Relaxed structures from a DFT study of Zn on Si's site in SiC (P63mc)

They can include metastable forms and reference structures, such as a clean host or a free molecule. Learned potentials proposed many of the starting structures, and made any amorphous part.

A periodic cell (C48Si47Zn, charge -2), relaxed in r2SCAN:
96
Lattice="0 0 10.0772 9.2335 5.3309 0 0 10.6619 0" pbc="T T T"
Zn 0.002 0.002 0.024
C 1.537 2.665 1.885
C 4.615 2.665 1.885
C 0 5.332 1.885
C 3.077 5.331 1.89
C 6.155 5.33 1.885
C 1.539 7.997 1.885
C 4.617 7.997 1.885
C 7.696 7.997 1.885
C 3.076 10.66 1.885
C 6.155 10.661 1.889
C 7.693 13.329 1.885
C -0.001 0 2.041
Si 3.071 1.773 2.512
Si 1.536 4.437 2.511
Si 4.619 4.444 2.511
Si 7.709 4.452 2.525
Si 3.073 7.111 2.511
Si 6.16 7.105 2.511
Si 9.232 7.088 2.526
Si 1.52 9.782 2.525
Si 4.611 9.775 2.511
Si 7.694 9.768 2.511
Si 6.157 12.441 2.511
Si 9.232 12.445 2.511
C -0.001 1.796 4.43
C 3.074 1.775 4.412
C 1.539 4.448 4.408
C 4.611 4.44 4.408
C 7.677 4.433 4.43
C -0.001 7.112 4.411
C 3.083 7.106 4.407
C 6.159 7.106 4.411
C 1.554 9.763 4.43
C 4.621 9.77 4.408
C 7.695 9.779 4.408
C 6.15 12.436 4.408
Si 0 0 5.036
Si 1.535 2.672 5.042
Si 4.613 2.664 5.038
Si 0.001 5.336 5.037
Si 3.078 5.332 5.036
Si 6.153 5.325 5.042
Si 1.546 7.997 5.042
Si 4.622 7.994 5.037
Si 7.699 8.003 5.042
Si 3.081 10.655 5.042
Si 6.156 10.662 5.036
Si 7.688 13.328 5.042
C 0.001 0 6.923
C 1.54 2.674 6.918
C 4.614 2.664 6.926
C 0.001 5.335 6.926
C 3.079 5.331 6.923
C 6.148 5.329 6.918
C 1.546 7.99 6.918
C 4.619 7.995 6.925
C 7.693 8.005 6.918
C 3.086 10.659 6.917
C 6.156 10.662 6.923
C 7.689 13.322 6.917
Si 1.547 0.892 7.575
Si 0.001 3.552 7.558
Si 3.076 3.554 7.567
Si 6.16 3.556 7.558
Si 1.542 6.222 7.567
Si 4.619 6.218 7.567
Si 7.69 6.224 7.575
Si 0.001 8.878 7.575
Si 3.076 8.886 7.559
Si 6.159 8.885 7.566
Si 4.617 11.548 7.567
Si 7.695 11.553 7.567
C 1.654 0.955 9.402
C 7.583 6.286 9.402
C 0.002 8.756 9.402
C 0.001 3.552 9.451
C 3.09 3.573 9.458
C 6.16 3.557 9.451
C 1.55 6.199 9.458
C 4.597 6.222 9.458
C 3.076 8.887 9.451
C 6.143 8.904 9.457
C 7.687 11.532 9.458
C 4.641 11.552 9.457
Si 1.549 2.648 10.06
Si 4.621 2.668 10.068
Si 0 5.327 10.068
Si 3.078 5.332 10.075
Si 6.168 5.349 10.06
Si 1.519 7.996 10.06
Si 4.612 8 10.068
Si 7.684 7.979 10.06
Si 3.068 10.68 10.06
Si 6.156 10.662 10.075
Si 7.716 13.329 10.06

A periodic cell (C48Si47Zn, atomic moments summing to 1.2 μB), relaxed in r2SCAN:
96
Lattice="0 0 10.0772 9.2335 5.3309 0 0 10.6619 0" pbc="T T T"
Zn 0.052 0.03 0.02
Si 3.084 5.335 0.003
Si 6.141 5.324 0.011
Si 1.56 7.994 0.007
Si 7.704 8.016 0.005
Si 6.162 10.664 0.003
Si 7.681 13.317 0.011
C 1.535 2.663 1.88
C 4.613 2.664 1.886
C 3.075 5.331 1.886
C 6.147 5.326 1.895
C 1.539 7.992 1.891
C 4.617 7.995 1.885
C 7.691 7.998 1.89
C 3.073 10.661 1.881
C 6.154 10.659 1.887
C 9.232 10.663 1.885
C 7.686 13.322 1.895
C 9.204 5.313 2.043
Si 3.071 1.774 2.513
Si 1.535 4.44 2.513
Si 4.608 4.438 2.521
Si 7.675 4.431 2.547
Si 3.078 7.106 2.519
Si 6.152 7.104 2.52
Si 9.228 7.11 2.521
Si 1.538 9.768 2.521
Si 4.612 9.772 2.513
Si 7.693 9.775 2.519
Si 6.147 12.434 2.521
Si 9.228 12.438 2.52
C 0 1.781 4.425
C 3.076 1.777 4.408
C 1.537 4.448 4.405
C 4.61 4.44 4.413
C 7.679 4.433 4.442
C 3.078 7.109 4.412
C 6.156 7.104 4.414
C 1.542 9.772 4.425
C 4.618 9.77 4.406
C 7.695 9.774 4.412
C 6.149 12.434 4.413
C 9.23 12.441 4.415
Si 1.542 2.673 5.032
Si 4.614 2.664 5.038
Si 0 5.333 5.036
Si 3.076 5.333 5.035
Si 6.148 5.327 5.044
Si 9.23 5.329 5.042
Si 1.54 7.996 5.035
Si 4.619 7.996 5.035
Si 7.694 7.998 5.035
Si 3.084 10.662 5.031
Si 6.155 10.659 5.035
Si 7.686 13.321 5.044
C 0.011 0.006 6.936
C 1.544 2.678 6.909
C 4.616 2.665 6.926
C 0.002 5.333 6.924
C 3.078 5.336 6.921
C 6.149 5.329 6.928
C 1.546 7.998 6.92
C 4.618 7.998 6.923
C 7.699 8.002 6.92
C 3.09 10.66 6.909
C 6.158 10.66 6.921
C 7.689 13.321 6.928
Si 7.693 6.223 7.546
Si 0.001 8.881 7.546
Si 1.567 0.906 7.556
Si 0.008 3.555 7.551
Si 3.081 3.561 7.555
Si 6.155 3.553 7.558
Si 1.541 6.222 7.552
Si 4.615 6.223 7.557
Si 3.082 8.891 7.551
Si 6.158 8.885 7.551
Si 4.622 11.549 7.555
Si 7.696 11.546 7.558
C 1.652 0.954 9.389
C 0.009 3.556 9.447
C 3.088 3.575 9.449
C 1.544 6.214 9.446
C 7.561 6.291 9.409
C 3.083 8.892 9.446
C 6.152 8.893 9.446
C 4.639 11.549 9.449
C 9.229 14.065 9.41
C 6.154 3.553 9.452
C 4.606 6.231 9.451
C 7.698 11.536 9.452
Si 1.557 2.663 10.062
Si 4.615 2.665 10.075
Si 0.005 5.33 10.076
Si 4.617 8.001 10.075
Si 3.085 10.678 10.063

A periodic cell (C48Si47Zn, charge +2, atomic moments summing to 1.2 μB), relaxed in r2SCAN:
96
Lattice="0 0 10.0772 9.2335 5.3309 0 0 10.6619 0" pbc="T T T"
Si 1.54 2.698 0.015
Si 4.624 2.67 0.005
Si 0.003 5.337 0.004
Si 3.085 5.335 0.009
Si 6.144 5.325 0.01
Si 1.569 7.991 0.012
Si 4.625 7.994 0.004
Si 7.705 8.022 0.012
Si 3.109 10.644 0.016
Si 6.164 10.664 0.009
Si 7.685 13.318 0.01
Zn 9.224 15.986 0.004
C 1.542 2.672 1.89
C 4.616 2.665 1.885
C 0.002 5.334 1.886
C 3.079 5.332 1.886
C 6.151 5.332 1.889
C 1.544 7.995 1.89
C 4.62 7.997 1.886
C 7.695 8.001 1.89
C 3.085 10.662 1.89
C 6.157 10.663 1.886
C 7.694 13.323 1.889
C 0.003 0.003 2.05
Si 0.005 1.807 2.531
Si 3.082 1.78 2.522
Si 4.614 4.441 2.522
Si 7.673 4.43 2.528
Si 1.543 4.452 2.523
Si 0.004 7.109 2.521
Si 3.087 7.108 2.522
Si 6.158 7.111 2.521
Si 1.567 9.764 2.53
Si 4.627 9.772 2.523
Si 7.699 9.781 2.522
Si 6.153 12.438 2.522
C 3.075 1.776 4.411
C 1.536 4.447 4.411
C 4.613 4.44 4.41
C 7.689 4.439 4.426
C 3.08 7.106 4.41
C 6.155 7.107 4.411
C 9.232 7.112 4.428
C 1.541 9.771 4.428
C 4.619 9.77 4.411
C 7.693 9.777 4.41
C 6.151 12.437 4.41
C 9.232 12.439 4.411
Si 1.54 2.671 5.033
Si 4.612 2.663 5.037
Si 3.074 5.331 5.035
Si 6.144 5.331 5.035
Si 9.229 5.329 5.039
Si 1.538 7.989 5.033
Si 4.615 7.994 5.037
Si 7.687 8.001 5.034
Si 3.082 10.661 5.033
Si 6.153 10.66 5.036
Si 9.229 10.662 5.037
Si 7.688 13.319 5.035
C 1.537 2.673 6.919
C 4.615 2.665 6.922
C 3.078 5.329 6.92
C 6.147 5.326 6.918
C 9.231 5.33 6.937
C 1.548 7.99 6.917
C 4.617 7.995 6.922
C 7.693 8.007 6.917
C 3.083 10.656 6.918
C 6.153 10.663 6.92
C 9.232 10.663 6.922
C 7.686 13.323 6.919
Si 1.545 0.893 7.533
Si 7.673 6.228 7.541
Si 9.23 14.195 7.54
Si 3.076 3.554 7.551
Si 6.149 3.551 7.553
Si 1.535 6.214 7.551
Si 4.608 6.219 7.553
Si 3.078 8.881 7.551
Si 6.148 8.886 7.552
Si 9.23 8.888 7.551
Si 7.689 11.544 7.553
Si 4.615 11.55 7.551
C 0 3.56 9.445
C 3.083 3.558 9.444
C 6.156 3.554 9.446
C 1.54 6.21 9.443
C 4.602 6.224 9.445
C 7.572 6.295 9.403
C 0.006 8.74 9.402
C 3.085 8.881 9.445
C 6.147 8.891 9.443
C 7.691 11.536 9.445
C 1.669 11.624 9.403
C 4.622 11.552 9.444

A periodic cell (C48Si47Zn, charge -1, atomic moments summing to 0.6 μB), relaxed in r2SCAN:
96
Lattice="0 0 10.0772 9.2335 5.3309 0 0 10.6619 0" pbc="T T T"
Si 3.081 5.338 0.003
Si 7.711 7.989 0.002
Zn 0.038 10.675 0.044
Si 6.163 10.657 0.002
C 1.539 2.667 1.887
C 4.614 2.664 1.885
C 0.001 5.335 1.886
C 3.077 5.333 1.889
C 6.156 5.327 1.89
C 1.54 8.004 1.888
C 4.62 7.995 1.886
C 7.702 7.995 1.89
C 3.077 10.661 1.886
C 6.156 10.66 1.888
C 7.691 13.33 1.888
C 9.231 5.332 2.041
Si 0.005 1.76 2.537
Si 3.071 1.773 2.516
Si 1.537 4.44 2.514
Si 4.617 4.441 2.515
Si 7.71 4.451 2.534
Si 3.075 7.112 2.515
Si 6.162 7.104 2.515
Si 1.524 9.787 2.535
Si 4.612 9.774 2.514
Si 7.696 9.771 2.516
Si 6.155 12.44 2.514
Si 9.232 12.447 2.514
C -0.001 1.796 4.435
C 3.072 1.774 4.412
C 1.537 4.448 4.409
C 4.61 4.438 4.409
C 7.678 4.434 4.435
C 3.082 7.105 4.41
C 6.158 7.106 4.412
C 1.553 9.765 4.434
C 4.619 9.77 4.408
C 7.694 9.78 4.41
C 6.148 12.436 4.408
C 9.232 12.443 4.411
Si 0.001 0.001 5.036
Si 1.536 2.672 5.042
Si 4.609 2.661 5.037
Si 0.001 5.336 5.036
Si 3.076 5.33 5.035
Si 6.15 5.324 5.037
Si 1.545 7.997 5.038
Si 4.62 7.995 5.036
Si 7.698 8.003 5.039
Si 3.081 10.657 5.041
Si 6.153 10.662 5.034
Si 7.685 13.326 5.037
C 0.004 0.002 6.929
C 1.54 2.675 6.918
C 4.612 2.663 6.925
C 3.076 5.331 6.922
C 6.141 5.325 6.915
C 1.543 7.99 6.917
C 4.616 7.996 6.924
C 7.691 8.005 6.919
C 3.086 10.659 6.917
C 6.155 10.66 6.922
C 9.232 10.662 6.924
C 7.683 13.318 6.914
Si 7.682 6.218 7.546
Si 9.225 14.204 7.55
Si 1.554 0.897 7.571
Si 0.003 3.551 7.555
Si 3.075 3.555 7.561
Si 6.153 3.552 7.552
Si 1.538 6.222 7.557
Si 4.614 6.22 7.557
Si 3.075 8.889 7.555
Si 6.156 8.884 7.556
Si 4.616 11.547 7.56
Si 7.693 11.548 7.558
C 1.656 0.959 9.399
C 0.01 3.553 9.449
C 7.566 6.273 9.388
C 3.081 8.893 9.449
C 9.213 14.082 9.388
C 6.154 14.212 9.446
C 3.09 3.579 9.454
C 1.542 6.219 9.451
C 4.603 6.227 9.451
C 6.155 8.884 9.451
C 4.642 11.546 9.453
C 7.691 11.53 9.451
Si 1.56 2.655 10.067
Si 0.002 5.329 10.074
Si 6.15 5.328 10.076
Si 1.535 8.013 10.075
Si 4.615 7.999 10.075
Si 3.076 10.684 10.066
Si 4.619 13.327 10.073
Si 7.694 13.318 10.073

A periodic cell (C48Si47Zn, charge +1, atomic moments summing to 1.8 μB), relaxed in r2SCAN:
96
Lattice="0 0 10.0772 9.2335 5.3309 0 0 10.6619 0" pbc="T T T"
Si 1.538 2.695 0.012
Si 4.619 2.667 0.002
Si 0.001 5.333 0.001
Si 3.08 5.334 0.006
Si 6.138 5.324 0.006
Zn 9.214 5.321 0.002
Si 1.562 7.986 0.009
Si 4.62 7.995 0.001
Si 7.697 8.02 0.008
Si 3.103 10.645 0.013
Si 6.159 10.662 0.006
Si 7.68 13.314 0.007
C 1.541 2.67 1.891
C 4.617 2.666 1.885
C 0.001 5.333 1.886
C 3.079 5.331 1.887
C 6.152 5.332 1.89
C 1.542 7.993 1.891
C 4.618 7.996 1.886
C 7.693 8.001 1.891
C 3.083 10.661 1.891
C 6.156 10.663 1.886
C 7.694 13.325 1.89
C 0.002 0.002 2.054
Si 0 1.804 2.53
Si 3.08 1.779 2.519
Si 1.539 4.449 2.521
Si 4.612 4.441 2.521
Si 7.67 4.429 2.53
Si 0 7.106 2.521
Si 3.083 7.105 2.522
Si 6.154 7.109 2.521
Si 1.562 9.761 2.53
Si 4.623 9.771 2.521
Si 7.694 9.78 2.521
Si 6.151 12.437 2.521
C -0.001 1.782 4.43
C 3.077 1.777 4.411
C 1.538 4.446 4.412
C 4.614 4.441 4.411
C 7.69 4.44 4.43
C 0 7.108 4.413
C 3.08 7.106 4.412
C 6.155 7.108 4.413
C 1.543 9.771 4.43
C 4.619 9.772 4.412
C 7.694 9.777 4.412
C 6.153 12.438 4.411
Si 0 0 5.04
Si 1.544 2.672 5.032
Si 4.616 2.666 5.035
Si 0 5.332 5.036
Si 3.078 5.331 5.034
Si 6.148 5.333 5.035
Si 1.542 7.99 5.034
Si 4.617 7.996 5.036
Si 7.69 8.003 5.034
Si 3.086 10.663 5.032
Si 6.156 10.663 5.034
Si 7.692 13.32 5.035
C 1.538 2.674 6.919
C 4.615 2.665 6.922
C 0 5.332 6.922
C 3.077 5.331 6.921
C 6.147 5.328 6.921
C 9.232 5.331 6.94
C 1.547 7.992 6.92
C 4.617 7.996 6.922
C 7.694 8.006 6.919
C 3.084 10.657 6.919
C 6.155 10.662 6.92
C 7.687 13.322 6.921
Si 1.55 0.895 7.53
Si 3.081 3.557 7.55
Si 7.679 6.23 7.54
Si 0.001 8.868 7.54
Si 0 3.559 7.551
Si 6.153 3.553 7.551
Si 1.539 6.216 7.551
Si 4.611 6.222 7.552
Si 3.082 8.883 7.551
Si 6.152 8.888 7.551
Si 7.694 11.545 7.551
Si 4.62 11.551 7.55
C 1.671 0.964 9.402
C 0 3.558 9.447
C 3.085 3.56 9.445
C 6.156 3.554 9.447
C 1.542 6.208 9.445
C 4.602 6.225 9.446
C 7.567 6.298 9.404
C 0.005 8.735 9.403
C 3.082 8.882 9.447
C 6.147 8.894 9.445
C 7.692 11.534 9.446
C 4.624 11.553 9.445

A periodic cell (C48Si47Zn, charge -2), relaxed in r2SCAN:
96
Lattice="0 0 10.0772 9.2335 5.3309 0 0 10.6619 0" pbc="T T T"
Si 1.551 2.672 0.023
Si 4.619 2.672 0.006
Si -0.001 5.32 0.006
Si 3.085 5.329 0.006
Si 6.165 5.336 0.006
Si 1.534 7.99 0.006
Si 4.615 8.003 0.006
Si 7.683 8.003 0.023
Si 0 10.648 0.024
Si 3.068 10.667 0.007
Si 6.148 10.66 0.006
Si 7.7 13.322 0.006
C 1.651 2.729 1.845
C 7.583 8.06 1.844
C -0.001 10.532 1.844
C 3.09 5.348 1.891
C 6.16 5.334 1.89
C 1.545 7.972 1.891
C 4.594 8.001 1.891
C 3.071 10.663 1.89
C 6.138 10.679 1.892
C 9.231 10.655 1.89
C 4.638 13.33 1.891
C 7.687 13.306 1.891
Si 3.067 1.797 2.505
Si 1.55 4.423 2.505
Si 4.621 4.445 2.511
Si 3.076 7.107 2.513
Si 6.164 7.128 2.504
Zn 9.231 7.107 2.522
Si 1.514 9.768 2.504
Si 4.606 9.777 2.512
Si 7.678 9.754 2.504
Si 6.153 12.438 2.513
Si 9.231 12.428 2.511
Si 7.716 15.102 2.504
C 3.076 1.779 4.411
C 1.541 4.44 4.411
C 4.617 4.443 4.411
C -0.001 7.105 4.411
C 3.078 7.108 4.411
C 6.155 7.111 4.41
C 1.535 9.771 4.411
C 4.614 9.774 4.412
C 7.691 9.771 4.41
C 6.156 12.438 4.411
C 7.697 15.103 4.41
C -0.001 1.776 4.551
Si 0 0.022 5.043
Si 1.519 2.654 5.044
Si 4.613 2.663 5.03
Si 0 5.322 5.027
Si 3.074 5.328 5.03
Si 6.163 5.335 5.026
Si 1.539 7.999 5.03
Si 4.62 7.995 5.03
Si 7.714 7.985 5.043
Si 3.07 10.666 5.027
Si 6.159 10.66 5.03
Si 7.695 13.331 5.03
C 1.555 2.674 6.944
C 4.621 2.667 6.92
C 0 5.327 6.922
C 3.082 5.333 6.92
C 6.159 5.332 6.922
C 1.54 7.99 6.92
C 4.612 7.998 6.92
C 7.679 8.005 6.944
C 0 10.643 6.944
C 3.075 10.663 6.922
C 6.151 10.665 6.92
C 7.694 13.322 6.92
Si 1.534 0.891 7.567
Si 0.001 3.547 7.566
Si 3.087 3.559 7.562
Si 1.541 6.215 7.556
Si 4.621 6.222 7.556
Si 7.701 6.223 7.566
Si 0.001 8.875 7.561
Si 3.075 8.886 7.556
Si 6.149 8.89 7.561
Si 7.694 11.546 7.556
Si 4.614 11.553 7.555
Si 6.16 14.217 7.556
C 3.096 3.564 9.438
C 0.002 8.865 9.437
C 6.14 8.896 9.437
C 1.538 0.89 9.456
C 0.001 3.552 9.456
C 1.543 6.213 9.45
C 4.622 6.225 9.451
C 7.698 6.221 9.455
C 3.073 8.885 9.451
C 7.693 11.545 9.45
C 4.614 11.556 9.45
C 6.164 14.217 9.45

A periodic cell (C48Si47Zn, atomic moments summing to 1.2 μB), relaxed in r2SCAN:
96
Lattice="0 0 10.0772 9.2335 5.3309 0 0 10.6619 0" pbc="T T T"
Si 0.006 5.328 -0.001
Si 6.156 5.33 0.002
Si 4.612 7.999 0.001
Si 3.078 10.668 -0.001
Si 7.696 13.322 0.001
C 1.642 2.726 1.824
C 7.554 8.068 1.841
C 9.225 15.836 1.842
C 0.004 5.329 1.886
C 3.087 5.347 1.883
C 6.154 5.33 1.89
C 1.54 7.986 1.885
C 4.599 8.007 1.887
C 3.077 10.667 1.886
C 6.146 10.669 1.885
C 4.634 13.327 1.882
C 7.694 13.307 1.887
Zn 0.043 1.802 2.525
Si 3.08 1.793 2.502
Si 1.554 4.437 2.502
Si 4.615 4.442 2.517
Si 0.001 7.102 2.521
Si 3.08 7.109 2.522
Si 6.136 7.103 2.53
Si 1.553 9.769 2.53
Si 4.612 9.777 2.521
Si 7.698 9.788 2.529
Si 6.157 12.44 2.522
Si 7.681 15.088 2.529
C 3.076 1.778 4.404
C 1.539 4.441 4.404
C 4.614 4.441 4.41
C -0.001 7.103 4.414
C 3.073 7.109 4.412
C 6.142 7.104 4.42
C 1.534 9.772 4.419
C 4.612 9.775 4.414
C 7.691 9.768 4.419
C 6.155 12.433 4.412
C 7.685 15.093 4.419
C 9.204 7.09 4.557
Si 1.535 2.663 5.027
Si 0.002 5.324 5.035
Si 3.075 5.33 5.032
Si 6.151 5.327 5.042
Si 1.536 7.996 5.039
Si 4.609 7.999 5.041
Si 3.073 10.667 5.035
Si 6.154 10.658 5.039
Si 4.615 13.325 5.031
Si 7.694 13.319 5.041
Si 7.678 7.991 5.055
Si 9.221 15.98 5.055
C 1.541 2.667 6.927
C 0.003 5.327 6.924
C 3.08 5.335 6.917
C 6.154 5.329 6.928
C 1.539 7.993 6.926
C 4.611 7.999 6.927
C 7.682 8 6.948
C 3.075 10.666 6.923
C 6.153 10.662 6.926
C 4.621 13.327 6.916
C 7.695 13.319 6.928
C 9.231 15.979 6.947
Si 3.089 3.56 7.545
Si 1.538 0.89 7.558
Si 0.001 3.552 7.558
Si 1.542 6.217 7.554
Si 4.618 6.222 7.556
Si 7.692 6.217 7.562
Si 0 8.875 7.56
Si 3.075 8.889 7.556
Si 6.147 8.889 7.56
Si 7.697 11.544 7.556
Si 4.616 11.553 7.554
Si 6.159 14.213 7.556
C 3.1 3.567 9.423
C 1.544 6.218 9.449
C 4.618 11.555 9.449
C 1.545 0.896 9.451
C 0.009 3.555 9.451
C 4.623 6.226 9.451
C 7.695 6.219 9.457
C 0.003 8.871 9.451
C 3.077 8.891 9.451
C 6.147 8.893 9.452
C 7.7 11.545 9.451
C 6.165 14.217 9.451
Si 0.007 0.004 10.063
Si 1.567 2.682 10.071
Si 4.621 2.671 10.072
Si 3.086 5.333 10.073
Si 1.544 7.993 10.076
Si 7.702 7.999 10.062
Si 6.155 10.668 10.075

A periodic cell (C48Si47Zn, charge +2), relaxed in r2SCAN:
96
Lattice="0 0 10.0772 9.2335 5.3309 0 0 10.6619 0" pbc="T T T"
Si 6.161 5.336 0
Si 4.625 7.998 0.001
Si 7.697 13.337 0.003
C 1.617 2.72 1.811
C 7.578 8.072 1.85
C 4.616 2.667 1.874
C 3.079 5.34 1.874
C 6.154 5.333 1.887
C 1.541 7.987 1.882
C 4.603 8.005 1.885
C 0 10.523 1.852
C 3.079 10.662 1.881
C 6.144 10.674 1.881
C 9.232 10.671 1.881
C 7.688 13.315 1.886
Zn 0.037 1.803 2.521
Si 3.079 1.782 2.507
Si 1.545 4.449 2.505
Si 4.617 4.447 2.52
Si 7.687 4.442 2.537
Si 0 7.118 2.525
Si 3.085 7.111 2.528
Si 6.151 7.106 2.536
Si 1.56 9.774 2.536
Si 4.622 9.774 2.525
Si 7.705 9.798 2.533
Si 6.156 12.447 2.529
C 3.071 1.777 4.399
C 1.532 4.443 4.398
C 4.61 4.444 4.406
C 7.682 4.434 4.421
C 3.072 7.108 4.411
C 6.137 7.108 4.42
C 1.533 9.77 4.42
C 4.611 9.776 4.413
C 7.685 9.778 4.419
C 6.149 12.44 4.411
C 9.229 12.44 4.413
C 9.189 7.085 4.537
Si 1.537 2.669 5.014
Si 4.608 2.667 5.032
Si 3.07 5.331 5.032
Si 6.142 5.328 5.043
Si 1.532 7.994 5.042
Si 4.604 8 5.043
Si 7.666 8.001 5.048
Si 3.072 10.665 5.037
Si 6.146 10.665 5.042
Si 9.23 10.663 5.035
Si 7.687 13.322 5.043
Si 9.218 15.974 5.055
C 1.534 2.666 6.918
C 0 5.335 6.92
C 3.076 5.338 6.911
C 6.153 5.333 6.925
C 1.54 7.997 6.928
C 4.611 8 6.927
C 7.685 8.004 6.945
C 3.078 10.665 6.922
C 6.154 10.667 6.927
C 4.62 13.328 6.912
C 7.693 13.326 6.927
C 9.232 15.984 6.948
Si 1.542 0.89 7.547
Si 0.001 3.562 7.545
Si 3.091 3.565 7.532
Si 6.154 3.555 7.554
Si 1.539 6.221 7.551
Si 4.613 6.222 7.554
Si 7.688 6.218 7.556
Si 3.076 8.889 7.556
Si 6.145 8.893 7.554
Si 4.615 11.555 7.552
Si 7.695 11.553 7.555
Si 9.232 14.208 7.556
C 1.554 0.899 9.443
C 0.014 3.566 9.441
C 3.101 3.571 9.41
C 6.164 3.561 9.447
C 1.544 6.226 9.445
C 4.625 6.227 9.446
C 3.085 8.89 9.449
C 4.622 11.556 9.445
C 7.7 11.557 9.449
C 7.7 6.225 9.453
C 0.006 8.881 9.452
C 6.155 8.895 9.451
Si 1.573 2.688 10.049
Si 0.018 0.021 10.065
Si 4.625 2.674 10.065
Si 0.009 5.343 10.071
Si 3.087 5.34 10.065
Si 1.552 8.004 10.075
Si 7.721 8.005 10.062
Si 3.09 10.667 10.071
Si 6.165 10.674 10.073

A periodic cell (C48Si47Zn, charge -1, atomic moments summing to 0.6 μB), relaxed in r2SCAN:
96
Lattice="0 0 10.0772 9.2335 5.3309 0 0 10.6619 0" pbc="T T T"
Si 1.554 2.67 0.011
C 1.64 2.724 1.84
C 7.57 8.039 1.823
C 9.208 15.862 1.825
C 0.004 5.321 1.885
C 3.085 5.349 1.885
C 6.15 5.323 1.883
C 1.534 7.988 1.883
C 4.596 7.999 1.884
C 3.073 10.664 1.885
C 6.148 10.657 1.884
C 4.634 13.319 1.885
C 7.687 13.3 1.884
Zn 0.025 1.784 2.537
Si 3.071 1.794 2.508
Si 1.556 4.426 2.508
Si 4.615 4.438 2.512
Si 3.076 7.109 2.516
Si 6.149 7.105 2.511
Si 1.525 9.783 2.515
Si 4.609 9.771 2.514
Si 7.702 9.755 2.516
Si 6.157 12.43 2.516
Si 9.23 12.428 2.513
Si 7.693 15.091 2.51
C 3.076 1.776 4.409
C 1.54 4.437 4.408
C 4.615 4.437 4.408
C -0.001 7.102 4.408
C 3.076 7.105 4.408
C 6.154 7.105 4.408
C 1.533 9.772 4.409
C 4.613 9.771 4.409
C 7.694 9.765 4.41
C 6.156 12.433 4.408
C 7.693 15.099 4.407
C 0.001 1.775 4.539
Si 1.523 2.654 5.046
Si 0.002 5.32 5.028
Si 3.074 5.325 5.029
Si 6.157 5.328 5.027
Si 9.229 5.346 5.044
Si 1.537 7.997 5.029
Si 4.617 7.992 5.03
Si 7.708 7.98 5.045
Si 3.071 10.664 5.029
Si 6.157 10.655 5.029
Si 4.612 13.321 5.03
Si 7.694 13.325 5.029
C 1.555 2.671 6.941
C 0.001 5.324 6.919
C 3.081 5.33 6.917
C 6.155 5.327 6.917
C 1.54 7.988 6.917
C 4.612 7.994 6.917
C 7.68 8 6.939
C 0 10.641 6.937
C 3.076 10.66 6.92
C 6.153 10.661 6.917
C 4.622 13.324 6.917
C 7.693 13.319 6.917
Si 1.536 0.889 7.558
Si 0.003 3.546 7.558
Si 3.087 3.555 7.556
Si 1.54 6.213 7.551
Si 4.619 6.218 7.55
Si 7.697 6.215 7.552
Si 0 8.872 7.551
Si 3.075 8.883 7.55
Si 6.148 8.886 7.552
Si 4.615 11.548 7.552
Si 7.696 11.543 7.55
Si 6.159 14.212 7.551
C 0.003 3.549 9.449
C 3.097 3.561 9.434
C 1.542 6.213 9.447
C 4.621 6.221 9.445
C 7.693 6.214 9.441
C 0.001 8.863 9.432
C 3.075 8.883 9.446
C 6.141 8.89 9.433
C 1.54 11.549 9.449
C 4.617 11.55 9.448
C 7.696 11.542 9.446
C 6.162 14.213 9.446
Si 4.62 2.667 10.076
Si 0.002 5.319 10.076
Si 3.084 5.327 10.076
Si 6.16 5.33 10.074
Si 1.536 7.992 10.073
Si 4.615 7.997 10.074
Si 7.689 7.993 10.066
Si 3.072 10.663 10.076
Si 6.154 10.656 10.073
Si 7.698 13.32 10.075
Si 9.231 15.982 10.068

A periodic cell (C48Si47Zn, charge +1, atomic moments summing to 0.6 μB), relaxed in r2SCAN:
96
Lattice="0 0 10.0772 9.2335 5.3309 0 0 10.6619 0" pbc="T T T"
Si 1.56 2.673 0.004
Si 0.006 5.331 0
C 7.553 8.054 1.844
C 9.208 15.846 1.842
C 1.642 2.73 1.85
C 0.005 5.326 1.886
C 6.149 5.328 1.885
C 3.086 5.351 1.881
C 1.531 7.992 1.879
C 4.593 8.007 1.882
C 3.074 10.668 1.884
C 6.144 10.661 1.881
C 4.63 13.324 1.881
C 7.689 13.302 1.883
Zn 0.041 1.796 2.504
Si 3.092 1.789 2.517
Si 1.564 4.448 2.516
Si 4.619 4.444 2.522
Si 0 7.105 2.523
Si 3.079 7.112 2.525
Si 6.134 7.1 2.527
Si 1.552 9.776 2.531
Si 4.615 9.774 2.523
Si 7.708 9.782 2.532
Si 6.162 12.438 2.527
Si 7.678 15.084 2.525
C 1.54 4.447 4.411
C 4.614 4.441 4.411
C 3.074 7.108 4.411
C 6.144 7.106 4.414
C 1.539 9.771 4.415
C 4.613 9.773 4.413
C 7.691 9.777 4.417
C 3.081 12.439 4.411
C 6.153 12.437 4.412
C 9.231 12.438 4.412
C 7.685 15.096 4.413
C 9.224 7.104 4.575
Si 1.556 2.676 5.04
Si 4.614 2.665 5.04
Si 0.001 5.331 5.041
Si 3.076 5.331 5.039
Si 6.148 5.327 5.04
Si 1.535 7.993 5.038
Si 4.608 7.997 5.039
Si 7.668 8.003 5.047
Si 3.076 10.664 5.04
Si 6.148 10.662 5.04
Si 7.69 13.321 5.04
Si 9.225 15.968 5.043
C 1.54 2.666 6.939
C 0 5.33 6.925
C 3.08 5.333 6.922
C 6.154 5.33 6.924
C 1.539 7.994 6.923
C 4.613 7.997 6.923
C 7.691 7.998 6.941
C -0.001 10.658 6.938
C 3.077 10.662 6.925
C 6.154 10.663 6.925
C 4.619 13.327 6.923
C 7.693 13.323 6.923
Si 9.232 14.206 7.549
Si 0.002 3.558 7.562
Si 3.087 3.56 7.553
Si 1.539 6.218 7.554
Si 4.616 6.22 7.554
Si 7.689 6.215 7.557
Si 3.075 8.884 7.554
Si 6.146 8.888 7.551
Si 1.543 11.548 7.56
Si 7.694 11.549 7.555
Si 4.615 11.551 7.555
Si 6.156 14.214 7.554
C 3.093 3.561 9.437
C 1.542 6.217 9.448
C 4.623 6.224 9.447
C 0.001 8.872 9.44
C 3.077 8.888 9.448
C 6.147 8.891 9.443
C 7.699 11.546 9.448
C 4.619 11.551 9.449
C 6.163 14.217 9.448
C 1.543 0.891 9.455
C 0.006 3.553 9.457
C 7.694 6.218 9.45
Si 3.087 5.335 10.073
Si 6.157 5.33 10.075
Si 1.544 7.995 10.071
Si 4.616 7.997 10.075
Si 7.701 7.995 10.065
Si 0.004 10.662 10.061
Si 3.083 10.663 10.076
Si 6.161 10.665 10.072
Si 4.626 13.329 10.073
Si 7.696 13.323 10.075
